Relaxed structures from a DFT study of these cases:
- an O vacancy with added F near the interface of amorphous HfO2 on amorphous InGaZn4O7
- an O vacancy near the interface of amorphous HfO2 on amorphous InGaZn4O7

They can include metastable forms and reference structures, such as a clean host or a free molecule. Learned potentials proposed many of the starting structures, and made any amorphous part.

A periodic cell (FGa11Hf40In11O157Zn44, charge -1), relaxed in r2SCAN:
264
Lattice="11 0 0 0 11 0 0 0 26.5684" pbc="T T T"
O 4.347 8.63 0.183
O 10.935 7.119 0.581
O 2.918 6.497 0.685
In 1.45 2.52 0.831
O 6.743 8.97 0.934
O 9.691 9.499 0.897
Zn 7.314 7.113 1.137
Zn 0.136 10.788 1.057
O 6.152 5.551 1.341
Zn 5.904 1.785 1.409
O 1.282 4.478 1.476
Zn 2.822 8.371 1.491
O 1.816 9.96 1.566
In 7.964 10.508 1.607
O 5.141 10.981 1.55
O 10.845 1.581 2.026
Zn 4.407 6.035 1.978
Zn 3.299 0.065 2.162
Zn 10.153 7.94 2.198
O 7.79 1.435 2.352
O 2.613 1.873 2.463
Zn 5.51 9.146 2.526
O 5.411 3.219 2.589
O 8.895 4.127 2.68
Zn 6.918 4.364 2.703
Ga 9.292 2.362 2.787
O 8.413 7.261 2.795
O 4.22 7.803 2.904
Zn 1.469 5.176 3.218
O 3.45 5.414 3.617
O 7.032 9.953 3.593
Zn 0.982 1.847 3.708
In 3.735 3.213 3.728
O 0.115 6.511 3.654
O 10.254 9.179 3.916
O 3.986 10.595 4.014
In 9.039 5.718 4.124
Zn 5.787 0.257 4.371
O 1.719 3.527 4.441
O 9.964 1.884 4.524
Zn 8.207 8.712 4.484
O 7.09 4.886 4.627
Ga 3.611 7.037 4.629
O 2.188 8.359 4.583
Zn 10.151 10.946 4.728
Ga 0.402 7.962 4.766
O 5.027 2.068 5.033
O 1.268 0.302 5.084
Ga 2.74 10.038 5.169
Zn 6.371 3.362 5.473
O 8.274 7.204 5.676
O 5.053 7.379 5.725
Zn 1.05 4.702 5.911
O 10.051 4.97 5.857
Zn 9.569 3.078 6.111
Zn 6.532 6.145 6.105
O 8.896 10.379 6.097
O 2.395 6.107 6.247
O 6.017 10.851 6.375
Ga 1.183 1.368 6.63
O 0.093 7.938 6.569
O 7.776 2.423 6.723
Zn 4.682 1.304 6.766
Zn 5.374 8.989 6.751
Ga 7.699 0.505 6.926
O 0.472 3.017 6.917
O 5.352 4.503 6.869
O 3.318 9.499 6.875
In 9.468 6.588 7.327
O 2.855 1.134 7.373
Zn 10.224 9.577 7.377
Zn 3.72 5.311 7.47
Zn 2.006 7.683 7.535
O 0.069 0.343 7.685
O 7.627 5.537 7.961
In 6.579 3.665 8.418
O 6.361 8.356 8.354
O 5.236 2.021 8.497
Ga 2.683 10.477 8.452
O 7.716 0.279 8.738
Zn 0.659 3.897 8.715
O 10.693 5.574 8.711
O 9.413 8.397 8.745
O 3.504 6.926 8.828
O 1.442 9.131 8.774
O 2.622 4.164 8.852
Zn 3.325 2.379 9.214
Ga 0.249 0.941 9.432
Zn 4.66 8.366 9.478
Zn 5.761 0.555 9.624
In 6.752 6.468 9.609
O 4.211 10.26 9.576
O 2.057 0.797 9.805
O 10.692 2.614 9.801
In 7.73 9.351 9.807
O 5.356 4.9 10.005
In 10.981 8.959 10.305
Zn 8.28 1.363 10.391
O 7.379 3.138 10.391
In 3.307 5.53 10.424
Ga 10.307 5.936 10.449
O 10.121 10.883 10.369
O 8.455 6.138 10.863
O 6.076 7.991 10.872
O 4.082 2.11 11.033
O 0.597 7.116 11.006
O 6.917 10.98 11.083
Zn 5.587 3.355 11.364
O 8.969 8.876 11.498
In 3.364 10.992 11.514
Zn 8.431 4.291 11.63
O 10.43 4.568 11.691
Zn 10.788 2.646 11.769
O 1.599 9.797 11.83
O 2.325 4.572 12.017
O 3.735 6.901 12.075
O 9.084 1.607 12.214
Zn 2.086 7.971 12.169
Zn 9.454 10.642 12.255
Zn 2.728 2.636 12.432
Zn 8.323 7.396 12.541
Ga 5.191 7.934 12.621
O 4.745 9.729 12.553
Zn 6.399 10.763 12.946
O 0.992 1.856 12.992
Zn 0.663 5.371 13.023
O 5.196 4.034 13.149
O 3.744 0.929 13.431
O 6.599 7.014 13.43
O 8.204 4.096 13.557
Zn 3.526 5.093 13.551
Zn 1.086 10.857 13.617
O 6.492 1.624 13.695
O 1.398 7.059 13.717
Ga 8.225 2.248 13.762
O 9.53 6.682 13.898
O 10.243 9.94 13.867
Zn 6.512 5.077 14.043
Zn 10.787 8.098 14.297
O 7.206 9.605 14.324
O 2.994 3.22 14.375
O 0.015 4.306 14.57
O 2.243 9.562 14.636
Zn 4.097 10.259 14.56
Hf 4.798 2.263 14.672
O 4.617 8.207 14.7
O 9.192 1.387 15.026
Hf 1.146 2.668 15.12
Hf 9.362 5.25 15.314
O 3.227 5.784 15.34
Hf 2.608 7.709 15.336
O 1.343 0.719 15.405
Hf 8.807 10.318 15.407
Hf 6.58 7.849 15.542
O 7.322 5.901 15.656
O 4.825 0.691 15.997
O 5.249 3.804 16.016
O 0.679 7.852 16.12
O 8.252 3.753 16.209
O 8.54 8.339 16.171
O 10.373 10.025 16.626
O 7.684 0.437 16.726
O 10.854 2.459 16.664
O 2.171 3.382 16.844
Hf 1.403 10.277 16.832
O 5.353 6.541 17.014
O 5.942 9.092 17.049
Hf 8.907 2.139 17.13
Hf 3.564 4.808 17.078
O 2.976 8.827 17.061
O 9.826 5.947 17.159
Hf 6.682 4.689 17.403
Hf 10.199 7.98 17.49
Hf 5.87 0.072 17.668
O 1.814 0.738 18.077
Hf 4.466 7.954 18.16
O 2.991 6.321 18.35
Hf 0.962 2.481 18.411
O 7.36 2.885 18.38
F 10.039 0.833 18.451
O 4.95 4.294 18.517
O 0.546 9.23 18.586
O 10.077 3.416 18.692
O 7.634 5.902 18.817
O 4.647 9.93 18.93
O 8.803 8.606 18.978
O 7.312 0.199 19.18
O 5.064 1.554 19.207
O 2.26 3.89 19.321
Hf 9.515 5.196 19.327
O 0.178 6.747 19.292
O 5.553 7.447 19.846
Hf 9.093 10.525 19.756
Hf 4.145 3.28 20.084
Hf 1.78 5.723 20.155
Hf 7.138 2.072 20.346
Hf 7.585 7.644 20.287
Hf 1.051 8.869 20.427
O 0.619 2.016 20.476
Hf 4.336 0.012 20.551
O 2.356 10.383 20.598
O 8.451 3.824 20.72
O 2.647 7.601 20.735
O 8.927 1.245 20.809
O 10.894 4.746 20.873
O 8.919 6.462 21.045
O 10.768 10.354 21.057
O 3.321 1.714 21.18
O 5.804 3.437 21.16
O 3.566 5.078 21.237
O 8.253 9.539 21.349
O 6.09 0.558 21.485
Hf 10.024 2.812 21.499
Hf 4.644 7.354 21.697
Hf 1.546 0.818 21.823
O 4.661 9.452 21.874
O 10.917 7.964 22.086
O 6.653 7.99 22.182
O 1.386 5.922 22.387
Hf 10.157 5.904 22.565
O 5.726 5.89 22.69
O 7.687 2.417 22.775
Hf 6.507 10.06 22.751
O 10.801 1.193 22.936
O 1.707 3.228 22.921
Hf 9.89 9.836 22.918
Hf 6.555 4.059 22.996
O 1.492 9.736 23.007
O 10.256 3.908 23.247
Hf 2.932 4.656 23.169
O 3.558 7.328 23.404
O 8.245 5.468 23.522
Hf 1.525 7.71 23.458
O 8.251 10.828 23.615
O 4.612 3.485 23.664
O 2.364 0.98 23.775
O 8.844 8.212 23.794
Hf 7.062 7.079 24.111
O 5.677 0.557 24.276
Hf 0.478 2.489 24.476
O 10.962 6.724 24.527
O 6.004 8.879 24.543
Hf 7.731 1.491 24.67
O 10.722 9.702 24.811
Hf 4.03 1.884 24.862
O 2.464 5.674 24.887
O 7.157 3.576 25.037
Zn 9.096 4.124 24.97
Hf 1.8 10.448 24.996
O 9.516 2.075 25.15
O 5.567 6.129 25.297
O 2.118 8.436 25.283
Hf 3.886 7.184 25.499
O 2.351 2.928 25.553
Hf 9.821 8.089 25.684
O 3.609 0.035 25.805
O 10.948 4.116 25.768
O 8.153 7.017 25.942
O 0.794 0.888 26.062
Hf 5.513 10.19 26.097
Zn 5.867 4.402 26.289
O 7.218 0.413 26.374
O 5.044 2.612 26.404
Hf 1.074 5.653 26.411

A periodic cell (FGa11Hf40In11O157Zn44, charge +1), relaxed in HSE06:
264
Lattice="11 0 0 0 11 0 0 0 26.5684" pbc="T T T"
O 4.371 8.595 0.138
O 2.928 6.467 0.646
O 10.95 7.105 0.573
In 1.531 2.497 0.819
O 6.754 8.954 0.937
O 9.709 9.491 0.907
Zn 0.163 10.786 1.042
Zn 7.329 7.093 1.133
O 6.154 5.539 1.336
Zn 5.905 1.774 1.428
O 1.318 4.45 1.441
Zn 2.841 8.364 1.444
O 5.159 10.963 1.54
O 1.838 9.951 1.554
In 7.976 10.492 1.589
O 10.895 1.588 1.996
Zn 4.41 6.035 1.974
Zn 3.315 0.049 2.178
Zn 10.179 7.927 2.203
O 7.836 1.419 2.296
O 2.65 1.868 2.459
Zn 5.526 9.143 2.533
O 5.436 3.202 2.616
Ga 9.326 2.353 2.738
O 8.913 4.114 2.672
Zn 6.936 4.359 2.699
O 8.438 7.232 2.792
O 4.215 7.806 2.879
Zn 1.483 5.156 3.189
O 3.46 5.414 3.614
O 7.049 9.946 3.589
Zn 1 1.844 3.701
In 3.752 3.211 3.729
O 0.133 6.492 3.664
O 10.266 9.156 3.935
O 3.994 10.573 4.031
In 9.065 5.687 4.114
Zn 5.789 0.235 4.396
O 1.743 3.522 4.427
Zn 8.219 8.65 4.411
O 9.98 1.876 4.482
O 7.118 4.872 4.62
Ga 3.623 7.044 4.603
O 2.194 8.345 4.611
Zn 10.151 10.94 4.707
Ga 0.411 7.937 4.782
O 5.022 2.074 5.046
O 1.285 0.304 5.098
Ga 2.739 10.027 5.18
Zn 6.375 3.363 5.474
O 8.294 7.185 5.668
O 5.059 7.388 5.699
Zn 1.065 4.674 5.902
O 10.064 4.952 5.852
Zn 9.583 3.055 6.075
Zn 6.539 6.146 6.061
O 8.924 10.442 6.116
O 2.39 6.085 6.272
O 6.025 10.857 6.395
O 0.093 7.931 6.588
Ga 1.2 1.339 6.652
O 7.784 2.429 6.734
Zn 5.373 8.988 6.74
Zn 4.683 1.314 6.776
Ga 7.7 0.522 6.936
O 0.473 2.98 6.926
O 5.38 4.52 6.881
O 3.302 9.498 6.896
In 9.479 6.554 7.305
Zn 10.187 9.569 7.346
O 2.867 1.129 7.409
Zn 3.728 5.303 7.47
Zn 2.012 7.668 7.546
O 0.164 0.269 7.741
O 7.657 5.529 7.984
In 6.606 3.669 8.402
O 6.358 8.354 8.359
O 5.258 2.038 8.511
Ga 2.679 10.463 8.478
O 7.731 0.272 8.747
Zn 0.664 3.888 8.712
O 10.694 5.572 8.721
O 9.395 8.4 8.744
O 2.632 4.156 8.882
O 3.524 6.905 8.852
O 1.511 9.069 8.882
Zn 3.341 2.366 9.205
Ga 0.288 0.923 9.465
Zn 4.649 8.376 9.456
Zn 5.785 0.536 9.585
In 6.743 6.477 9.578
O 4.227 10.27 9.591
O 2.089 0.786 9.841
O 10.758 2.596 9.848
In 7.712 9.354 9.798
O 5.372 4.916 10.016
In 10.916 8.934 10.245
Zn 8.284 1.367 10.402
O 7.384 3.135 10.381
In 3.334 5.513 10.422
Ga 10.275 5.928 10.44
O 10.171 10.874 10.418
O 8.431 6.145 10.855
O 6.082 7.999 10.857
O 4.065 2.137 11.062
O 0.51 7.14 11.068
O 6.933 10.991 11.086
Zn 5.592 3.367 11.343
In 3.392 0.04 11.52
O 8.935 8.893 11.492
Zn 8.425 4.293 11.597
O 10.421 4.579 11.707
Zn 10.796 2.655 11.807
O 1.664 9.864 11.934
O 2.297 4.653 12.046
O 3.73 6.937 12.074
Zn 2.081 8.002 12.074
O 9.101 1.622 12.235
Zn 9.423 10.632 12.26
Zn 2.744 2.721 12.418
Zn 8.274 7.402 12.504
Ga 5.18 8.001 12.551
O 4.738 9.79 12.572
Zn 6.402 10.79 12.942
Zn 0.593 5.554 12.983
O 1.013 1.893 13.108
O 5.166 4.082 13.124
O 6.531 7.09 13.45
O 3.685 0.993 13.489
O 8.181 4.125 13.529
Zn 3.532 5.22 13.544
Zn 1.058 10.878 13.573
O 6.475 1.665 13.664
Ga 8.205 2.28 13.744
O 1.396 7.245 13.715
O 9.55 6.708 13.821
O 10.225 10.012 13.919
Zn 6.484 5.121 13.997
Zn 10.726 8.155 14.328
O 3.018 3.324 14.371
O 7.175 9.647 14.354
O 0.022 4.403 14.613
Zn 4.07 10.364 14.639
Hf 4.823 2.315 14.658
O 4.509 8.347 14.732
Hf 1.211 2.901 15.037
O 2.108 9.95 14.984
O 9.103 1.416 15.052
Hf 9.275 5.319 15.268
Hf 2.58 7.828 15.326
O 3.141 5.899 15.368
Hf 6.537 7.895 15.538
Hf 8.778 10.298 15.454
O 7.276 5.927 15.624
O 0.771 0.975 15.746
O 4.836 0.777 16.014
O 5.213 3.865 15.982
O 0.644 7.957 16.13
O 8.509 8.318 16.133
O 8.256 3.765 16.159
O 0.067 1.947 16.554
O 7.655 0.413 16.742
O 2.087 3.484 16.83
O 10.273 10.013 16.799
O 5.315 6.554 16.996
Hf 1.323 10.2 16.996
Hf 8.848 2.114 17.066
Hf 3.552 4.881 17.089
O 9.785 5.973 17.067
O 2.926 8.782 17.131
O 5.904 9.109 17.055
Hf 6.67 4.686 17.365
Hf 10.181 7.928 17.543
Hf 5.846 0.094 17.696
O 1.859 0.725 18.117
O 10.231 3.446 18.2
Hf 4.473 7.966 18.185
O 7.333 2.812 18.264
O 3.011 6.316 18.424
F 9.938 0.923 18.506
Hf 1.023 2.466 18.494
O 4.954 4.296 18.482
O 0.585 9.139 18.681
O 7.668 5.834 18.758
O 4.623 9.946 18.949
O 8.791 8.556 18.982
O 7.294 0.152 19.185
O 5.103 1.556 19.224
Hf 9.547 5.095 19.235
O 0.137 6.589 19.182
O 2.296 3.872 19.319
O 5.568 7.42 19.849
Hf 9.089 10.481 19.761
Hf 4.201 3.325 20.097
Hf 1.753 5.702 20.158
Hf 7.147 2.013 20.298
Hf 7.599 7.591 20.306
O 8.578 3.636 20.424
O 0.536 2.028 20.471
Hf 4.362 0.039 20.582
Hf 1.118 8.947 20.563
O 2.38 10.466 20.683
O 10.873 4.665 20.824
O 2.62 7.568 20.802
O 8.872 1.134 20.884
O 8.903 6.342 21
O 3.343 1.779 21.138
O 5.895 3.45 21.132
O 10.736 10.349 21.062
O 3.545 5.015 21.273
O 8.24 9.473 21.328
O 6.099 0.583 21.524
Hf 9.93 2.736 21.594
Hf 4.66 7.334 21.715
O 4.708 9.437 21.844
Hf 1.576 0.94 21.867
O 10.929 7.897 22.052
O 6.666 7.947 22.189
O 1.363 5.832 22.374
Hf 10.154 5.872 22.532
O 7.844 2.543 22.744
O 5.736 5.863 22.681
Hf 6.545 10.021 22.733
O 1.656 3.065 22.879
Hf 9.92 9.826 22.939
O 10.819 1.145 22.995
Hf 6.509 4.048 23.026
O 1.427 9.654 22.976
Hf 2.856 4.532 23.17
O 10.258 3.908 23.255
O 3.58 7.341 23.406
O 8.245 5.46 23.513
Hf 1.536 7.629 23.453
O 4.577 3.441 23.635
O 8.272 10.853 23.565
O 2.518 0.851 23.716
O 8.852 8.231 23.803
Hf 7.084 7.072 24.129
O 5.707 0.579 24.281
Hf 0.415 2.482 24.54
O 10.955 6.714 24.51
O 6.056 8.894 24.519
Hf 7.733 1.468 24.665
O 2.434 5.664 24.828
O 10.732 9.708 24.831
Hf 4.059 1.828 24.871
O 7.12 3.534 25.023
Zn 9.06 4.139 24.962
Hf 1.823 10.41 24.958
O 9.493 2.082 25.198
O 5.583 6.109 25.28
O 2.122 8.409 25.26
O 2.335 2.921 25.48
Hf 3.891 7.146 25.481
Hf 9.839 8.087 25.689
O 3.625 0.006 25.816
O 10.921 4.127 25.762
O 8.177 7.003 25.938
O 0.837 0.883 26.026
Hf 5.535 10.165 26.104
O 7.256 0.371 26.34
Zn 5.856 4.382 26.304
O 5.017 2.602 26.426
Hf 1.074 5.639 26.399

A periodic cell (FGa11Hf40In11O157Zn44, charge -1), relaxed in HSE06:
264
Lattice="11 0 0 0 11 0 0 0 26.5684" pbc="T T T"
O 4.405 8.636 0.17
O 10.963 7.137 0.579
O 2.956 6.515 0.679
In 1.462 2.552 0.832
O 6.789 8.98 0.925
O 9.726 9.52 0.888
Zn 0.18 10.805 1.049
Zn 7.351 7.11 1.115
O 6.172 5.557 1.327
Zn 5.913 1.799 1.415
O 1.329 4.503 1.48
Zn 2.865 8.389 1.469
O 1.863 9.978 1.547
O 5.167 10.99 1.523
In 7.994 10.52 1.583
O 10.872 1.607 2.018
Zn 4.429 6.05 1.985
Zn 3.327 0.094 2.165
Zn 10.172 7.941 2.197
O 7.83 1.442 2.294
O 2.629 1.896 2.455
Zn 5.539 9.158 2.497
O 5.415 3.228 2.591
O 8.896 4.131 2.695
Zn 6.917 4.378 2.711
Ga 9.31 2.372 2.768
O 8.435 7.253 2.793
O 4.243 7.82 2.906
Zn 1.492 5.189 3.224
O 3.474 5.423 3.619
O 7.048 9.967 3.58
Zn 0.998 1.858 3.705
In 3.746 3.22 3.727
O 0.118 6.502 3.681
O 10.264 9.174 3.929
O 3.973 10.607 4.021
In 9.041 5.713 4.131
Zn 5.773 0.217 4.415
O 1.738 3.532 4.438
Zn 8.212 8.69 4.443
O 9.963 1.887 4.503
O 7.09 4.889 4.634
Ga 3.616 7.048 4.623
O 2.187 8.361 4.589
Zn 10.143 10.951 4.727
Ga 0.405 7.953 4.784
O 5.021 2.084 5.038
O 1.268 0.315 5.084
Ga 2.728 10.042 5.17
Zn 6.372 3.37 5.503
O 8.276 7.202 5.672
O 5.039 7.387 5.735
Zn 1.035 4.689 5.904
O 10.032 4.962 5.864
Zn 9.558 3.063 6.101
Zn 6.52 6.153 6.097
O 8.88 10.417 6.096
O 2.37 6.096 6.223
O 5.985 10.847 6.406
Ga 1.184 1.357 6.64
O 0.079 7.942 6.582
O 7.763 2.42 6.732
Zn 4.666 1.333 6.773
Zn 5.3 8.965 6.849
Ga 7.667 0.511 6.932
O 0.461 3 6.918
O 5.341 4.501 6.89
O 3.27 9.508 6.887
In 9.448 6.577 7.323
O 2.847 1.127 7.387
Zn 10.167 9.575 7.355
Zn 3.703 5.337 7.46
Zn 1.999 7.682 7.546
O 0.094 0.307 7.688
O 7.601 5.555 7.983
O 6.261 8.353 8.445
O 5.215 2.039 8.519
In 6.537 3.698 8.452
Ga 2.66 10.468 8.48
O 7.686 0.263 8.737
Zn 0.623 3.902 8.715
O 10.668 5.591 8.719
O 9.355 8.398 8.727
O 3.485 6.897 8.766
O 1.447 9.107 8.841
O 2.585 4.169 8.897
Zn 3.297 2.382 9.226
Ga 0.24 0.935 9.424
Zn 5.727 0.514 9.574
In 6.73 6.505 9.618
O 4.172 10.249 9.626
Zn 4.549 8.313 9.712
O 2.04 0.803 9.804
O 10.673 2.6 9.794
In 7.682 9.355 9.835
O 5.341 4.944 10.042
In 10.896 8.942 10.251
O 10.113 10.874 10.344
Zn 8.22 1.375 10.383
O 7.332 3.155 10.405
In 3.289 5.558 10.411
Ga 10.27 5.951 10.452
O 8.432 6.132 10.863
O 0.514 7.155 11.047
O 6.215 8.034 10.951
O 6.877 0.005 11.066
O 4.005 2.16 11.07
Zn 5.527 3.381 11.388
In 3.333 0.037 11.539
O 8.964 8.881 11.484
Zn 8.432 4.298 11.618
O 3.727 7.322 11.576
O 10.451 4.579 11.673
Zn 10.748 2.644 11.761
O 1.571 9.914 11.933
O 2.427 4.731 12.129
Zn 2.028 8.059 12.122
O 9.051 1.597 12.191
Zn 9.49 10.643 12.219
Zn 2.671 2.701 12.461
Zn 8.259 7.41 12.54
Ga 5.162 7.981 12.611
O 4.711 9.78 12.61
Zn 6.37 10.787 12.917
O 0.951 1.927 13.021
Zn 0.667 5.428 13.007
O 5.152 4.018 13.208
O 6.51 6.966 13.425
O 3.681 0.952 13.455
O 8.202 4.075 13.537
O 6.464 1.617 13.719
Ga 8.194 2.239 13.732
O 1.455 7.136 13.715
Zn 1.076 10.905 13.665
Zn 3.487 4.973 13.808
O 10.216 9.924 13.849
O 9.493 6.683 13.905
Zn 6.527 5.043 14.028
O 7.133 9.525 14.23
Zn 10.77 8.084 14.251
O 2.92 3.176 14.425
O 0.033 4.393 14.564
O 4.504 8.094 14.626
Zn 4.071 10.276 14.579
Hf 4.754 2.233 14.697
O 2.24 9.667 14.86
O 9.182 1.364 14.976
Hf 1.043 2.708 15.186
Hf 8.715 10.262 15.29
Hf 9.366 5.25 15.362
Hf 2.573 7.696 15.404
O 1.05 0.756 15.464
O 3.08 5.743 15.526
Hf 6.486 7.781 15.52
O 7.31 5.872 15.646
O 4.779 0.668 16.004
O 5.178 3.774 16.046
O 0.606 8.007 16.113
O 8.441 8.342 16.118
O 8.279 3.757 16.232
O 7.554 0.366 16.538
O 10.194 10.096 16.646
O 10.715 2.783 16.769
Hf 1.29 10.241 16.799
O 2.178 3.196 16.85
Hf 8.835 1.958 17.017
O 5.36 6.536 17.01
O 5.832 9.071 16.964
Hf 3.523 4.637 17.204
O 9.814 6.06 17.17
O 2.888 8.71 17.182
Hf 6.702 4.651 17.393
Hf 10.041 8.089 17.424
Hf 5.863 0.042 17.654
O 1.86 0.664 18.038
O 7.314 2.74 18.218
Hf 4.47 7.911 18.185
Hf 0.937 2.327 18.414
O 3.005 6.213 18.416
O 10.029 1.188 18.489
O 5.021 4.252 18.557
F 0.277 4.451 18.584
O 0.309 9.381 18.631
O 7.687 5.815 18.785
O 8.757 8.64 18.945
O 4.712 9.874 18.94
O 7.444 0.163 19.052
O 5.113 1.484 19.206
O 2.475 3.735 19.274
Hf 9.569 5.316 19.381
O 0.299 6.907 19.507
Hf 9.354 10.616 19.597
O 5.634 7.458 19.853
Hf 4.252 3.217 20.135
Hf 1.846 5.62 20.088
Hf 7.243 1.957 20.197
O 8.806 3.57 20.152
Hf 7.629 7.749 20.34
Hf 1.055 8.751 20.377
O 0.621 2.044 20.513
Hf 4.359 10.958 20.547
O 2.391 10.33 20.553
O 2.739 7.561 20.68
O 8.943 1.105 20.902
O 10.859 4.741 20.976
O 8.944 6.448 21.015
O 6.023 3.41 21.101
O 10.874 10.332 21.064
O 3.373 1.656 21.207
O 3.603 5.021 21.226
O 8.349 9.517 21.313
O 6.16 0.538 21.429
Hf 10.001 2.749 21.605
Hf 4.676 7.369 21.683
Hf 1.58 0.752 21.798
O 4.708 9.448 21.89
O 10.96 7.993 22.121
O 6.691 8.014 22.201
O 1.442 5.954 22.383
Hf 10.237 5.911 22.578
O 7.98 2.615 22.704
O 5.78 5.885 22.655
Hf 6.569 10.084 22.734
O 10.857 1.172 22.947
Hf 9.893 9.857 22.859
O 1.764 3.275 22.965
Hf 6.578 4.068 22.979
O 1.65 9.737 23.009
Hf 2.976 4.7 23.168
O 10.329 3.926 23.3
O 3.604 7.299 23.399
O 8.289 5.49 23.477
Hf 1.572 7.734 23.468
O 4.655 3.48 23.619
O 8.288 10.877 23.58
O 2.363 1.016 23.775
O 8.865 8.25 23.803
Hf 7.114 7.09 24.108
O 5.753 0.602 24.227
Hf 0.567 2.485 24.483
O 0.008 6.73 24.539
O 6.058 8.9 24.533
Hf 7.796 1.508 24.667
O 10.795 9.68 24.75
Hf 4.069 1.893 24.84
Zn 9.157 4.105 24.948
O 2.507 5.682 24.905
O 7.197 3.566 24.994
Hf 1.852 10.453 24.981
O 9.571 2.073 25.159
O 5.611 6.132 25.273
O 2.177 8.439 25.288
Hf 3.927 7.187 25.498
O 2.421 2.915 25.585
O 3.683 0.029 25.737
Hf 9.867 8.113 25.667
O 0.022 4.094 25.803
O 8.206 7.019 25.928
O 0.851 0.89 26.061
Hf 5.569 10.195 26.076
O 7.289 0.401 26.326
Zn 5.908 4.406 26.266
O 5.109 2.608 26.371
Hf 1.109 5.67 26.414
